Relaxed structures from a DFT study of gaseous GeMe3(CH2tBu); name: trimethyl(neopentyl)germane

They can include metastable forms and fragments. An ion may have rearranged or come apart. Learned potentials proposed many of the starting structures.

The neutral form of GeMe3(CH2tBu) (8 C, 1 Ge and 20 H atoms, singlet), relaxed in ωB97X-D3(BJ):
29
pbc="F F F"
Ge -0.683 -1.2 0.495
C -0.605 -0.964 2.436
H -0.761 -1.931 2.939
H 0.366 -0.561 2.759
H -1.393 -0.273 2.772
C 0.785 -2.37 -0.056
H 1.765 -1.964 0.234
H 0.782 -2.531 -1.144
H 0.665 -3.349 0.435
C -2.366 -2.101 0.065
H -2.439 -3.064 0.595
H -3.227 -1.481 0.36
H -2.439 -2.297 -1.016
C 0.137 2.79 -1.071
C 0.53 1.372 -0.624
C 1.336 1.465 0.679
C 1.401 0.737 -1.719
C -0.754 0.542 -0.414
H -0.46 3.297 -0.294
H 1.029 3.407 -1.27
H -0.467 2.758 -1.993
H 0.717 1.858 1.502
H 2.204 2.134 0.558
H 1.719 0.479 0.986
H 2.307 1.339 -1.896
H 0.849 0.672 -2.672
H 1.721 -0.279 -1.445
H -1.47 1.133 0.186
H -1.246 0.382 -1.388

The cation of GeMe3(CH2tBu) (8 C, 1 Ge and 20 H atoms, charge +1, doublet), relaxed in ωB97X-D3(BJ):
29
pbc="F F F"
Ge 1.595 -0.377 0.48
C 3.012 -0.393 -0.825
H 2.81 -1.111 -1.632
H 3.181 0.607 -1.25
H 3.934 -0.705 -0.306
C 0.933 -2.101 1.02
H 0.073 -2.028 1.697
H 0.686 -2.733 0.157
H 1.764 -2.58 1.568
C 1.735 0.984 1.834
H 1.885 1.978 1.391
H 2.628 0.742 2.435
H 0.864 1 2.501
C -1.986 -1.056 -0.727
C -1.426 0.354 -0.506
C -2.128 1.34 -1.508
C -1.683 0.844 0.925
C 0.001 0.481 -0.925
H -1.548 -1.782 -0.028
H -3.073 -1.056 -0.563
H -1.802 -1.406 -1.755
H -1.795 2.378 -1.361
H -3.209 1.288 -1.306
H -1.958 1.05 -2.555
H -2.765 0.906 1.11
H -1.252 1.842 1.099
H -1.265 0.145 1.667
H 0.321 -0.082 -1.814
H 0.469 1.473 -0.821

The neutral form of GeMe2(CH2tBu) (7 C, 1 Ge and 17 H atoms, doublet), relaxed in ωB97X-D3(BJ):
25
pbc="F F F"
Ge -1.551 0.521 -0.417
C -2.194 1.38 1.23
H -1.904 0.809 2.123
H -1.753 2.389 1.305
H -3.289 1.482 1.216
C -2.15 1.604 -1.943
H -1.711 2.614 -1.869
H -3.245 1.704 -1.953
H -1.829 1.157 -2.895
C 2.625 -0.563 0.181
C 1.103 -0.779 0.166
C 0.612 -1.01 1.603
C 0.777 -2.013 -0.687
C 0.423 0.466 -0.435
H 2.895 0.305 0.804
H 3.006 -0.38 -0.837
H 3.147 -1.447 0.585
H -0.465 -1.243 1.623
H 0.779 -0.117 2.228
H 1.144 -1.855 2.07
H -0.31 -2.195 -0.721
H 1.261 -2.915 -0.277
H 1.13 -1.88 -1.723
H 0.744 0.595 -1.483
H 0.755 1.371 0.108

The cation of GeMe2(CH2tBu) (7 C, 1 Ge and 17 H atoms, charge +1, singlet), relaxed in ωB97X-D3(BJ):
25
pbc="F F F"
Ge 1.449 0.504 0.211
C 2.079 1.214 -1.453
H 2.148 0.393 -2.187
H 3.095 1.616 -1.315
H 1.412 1.993 -1.846
C 2.717 -0.469 1.263
H 3.386 -1.06 0.621
H 2.219 -1.116 1.998
H 3.336 0.265 1.808
C -2.551 -0.384 0.879
C -1.262 -0.151 0.083
C -0.515 -1.482 -0.111
C -1.594 0.456 -1.288
C -0.329 0.811 0.877
H -3.078 0.566 1.057
H -2.342 -0.849 1.856
H -3.231 -1.049 0.324
H -0.232 -1.946 0.848
H 0.417 -1.351 -0.723
H -1.103 -2.214 -0.684
H -0.693 0.629 -1.9
H -2.25 -0.219 -1.858
H -2.117 1.418 -1.176
H -0.328 0.563 1.95
H -0.632 1.863 0.764

The anion of GeMe2(CH2tBu) (7 C, 1 Ge and 17 H atoms, charge -1, singlet), relaxed in ωB97X-D3(BJ):
25
pbc="F F F"
Ge -1.809 0.178 -0.504
C -2.133 1.315 1.161
H -1.956 0.75 2.094
H -1.483 2.212 1.172
H -3.184 1.655 1.175
C -2.066 1.714 -1.819
H -1.447 2.591 -1.545
H -3.123 2.033 -1.837
H -1.793 1.407 -2.845
C 2.556 -0.448 0.153
C 1.057 -0.799 0.144
C 0.586 -0.995 1.593
C 0.863 -2.115 -0.626
C 0.24 0.324 -0.525
H 2.736 0.48 0.722
H 2.923 -0.285 -0.876
H 3.164 -1.253 0.609
H -0.473 -1.298 1.613
H 0.674 -0.054 2.163
H 1.183 -1.77 2.109
H -0.207 -2.37 -0.676
H 1.411 -2.947 -0.146
H 1.232 -2.016 -1.663
H 0.543 0.397 -1.588
H 0.508 1.294 -0.059
